Relaxed structures: Fm-3m BaTe(100) on P42/mnm SnO2(100)

2 cells of BaTe(100) on 3 of SnO2(100), with [011] along [010]; the film is strained by −3.2% and −4.3% in the plane and +0.8% along its normal. The learned potential PET-MAD placed the film on the substrate, for up to three pairs of terminations. DFT then relaxed up to 6 Å on each side of the interface, with the rest of the substrate held and the rest of the film rigid, and the same atoms of each slab alone.

The interface (12 Ba, 48 O, 24 Sn and 12 Te atoms), relaxed in r2SCAN+rVV10:
96
Lattice="0 4.7519 0 -9.6145 0 0 0 0 53.76" pbc="T T F"
O -6.41 1.725 7.447
O -3.206 1.725 7.447
O -0.001 1.725 7.447
Sn -8.013 2.321 8.481
Sn -4.808 2.321 8.481
Sn -1.603 2.321 8.481
O -6.41 3.425 9.34
O -3.205 3.425 9.34
O 0 3.425 9.34
O -8.013 0.973 9.998
O -4.809 0.973 9.998
O -1.604 0.973 9.998
Sn -6.411 0.005 10.883
Sn -3.206 0.005 10.883
Sn -0.001 0.005 10.883
O -8.013 3.822 11.791
O -4.809 3.822 11.791
O -1.604 3.822 11.791
O -6.41 1.451 12.342
O -3.205 1.451 12.342
O 0 1.451 12.342
Sn -8.012 2.376 13.255
Sn -4.807 2.376 13.255
Sn -1.602 2.376 13.255
O -6.41 3.3 14.178
O -3.205 3.3 14.178
O 0 3.3 14.178
O -8.012 0.923 14.707
O -4.807 0.923 14.707
O -1.602 0.923 14.707
Sn -6.41 0 15.631
Sn -3.205 0 15.631
Sn 0 0 15.631
O -8.012 3.828 16.554
O -4.807 3.828 16.554
O -1.602 3.828 16.554
O -6.41 1.452 17.083
O -3.205 1.452 17.083
O 0 1.452 17.083
Sn -8.012 2.376 18.007
Sn -4.807 2.376 18.007
Sn -1.602 2.376 18.007
O -6.41 3.3 18.93
O -3.205 3.3 18.93
O 0 3.3 18.93
O -8.012 0.923 19.459
O -4.807 0.923 19.459
O -1.602 0.923 19.459
Sn -6.41 0 20.383
Sn -3.205 0 20.383
Sn 0 0 20.383
O -8.016 3.816 21.305
O -4.813 3.81 21.256
O -1.591 3.813 21.282
O -9.597 1.443 21.883
O -6.442 1.426 21.867
O -3.185 1.4 21.872
Sn -4.822 2.364 22.683
Sn -8.026 2.405 22.826
Sn -1.565 2.4 22.768
O -3.225 3.363 23.495
O -6.38 3.373 23.606
O -9.612 3.398 23.721
O -4.82 1.083 24.275
O -1.597 1.074 24.327
O -7.993 1.057 24.398
Sn -3.213 4.719 24.939
Sn -6.371 4.698 25.131
Sn -0.018 4.742 25.351
O -1.762 3.839 25.992
O -7.916 3.879 26.11
O -4.716 3.967 26.052
Te -0.426 1.2 28.084
Ba -2.982 3.537 28.29
Ba -7.642 3.544 28.634
Te -5.329 1.196 28.673
Ba -0.458 1.179 32.029
Te -2.825 3.557 31.989
Ba -5.243 1.182 32.08
Te -7.685 3.559 32.143
Te -5.258 1.185 35.598
Te -0.451 1.185 35.598
Ba -7.662 3.56 35.598
Ba -2.855 3.56 35.598
Ba -5.258 1.185 39.138
Ba -0.451 1.185 39.138
Te -7.662 3.56 39.138
Te -2.855 3.56 39.138
Te -5.253 1.192 42.664
Te -0.445 1.192 42.664
Ba -7.657 3.566 42.685
Ba -2.85 3.566 42.685
Ba -5.252 1.19 46.117
Ba -0.445 1.19 46.117
Te -7.656 3.567 46.204
Te -2.848 3.567 46.204

The strained slab of Fm-3m BaTe(100) alone (12 Ba and 12 Te atoms), relaxed in r2SCAN+rVV10:
24
Lattice="0 4.7519 0 -9.6145 0 0 0 0 30.72" pbc="T T F"
Te -5.245 1.214 6.524
Te -0.438 1.215 6.523
Ba -7.65 3.589 6.614
Ba -2.842 3.59 6.611
Ba -5.248 1.214 10.039
Ba -0.441 1.213 10.04
Te -7.652 3.591 10.067
Te -2.844 3.591 10.066
Te -5.251 1.209 13.592
Te -0.444 1.209 13.592
Ba -7.654 3.585 13.592
Ba -2.847 3.585 13.592
Ba -5.251 1.209 17.131
Ba -0.444 1.209 17.131
Te -7.654 3.585 17.131
Te -2.847 3.585 17.131
Te -5.245 1.216 20.657
Te -0.438 1.216 20.657
Ba -7.65 3.59 20.679
Ba -2.843 3.59 20.679
Ba -5.245 1.214 24.11
Ba -0.437 1.214 24.11
Te -7.648 3.591 24.197
Te -2.841 3.591 24.197
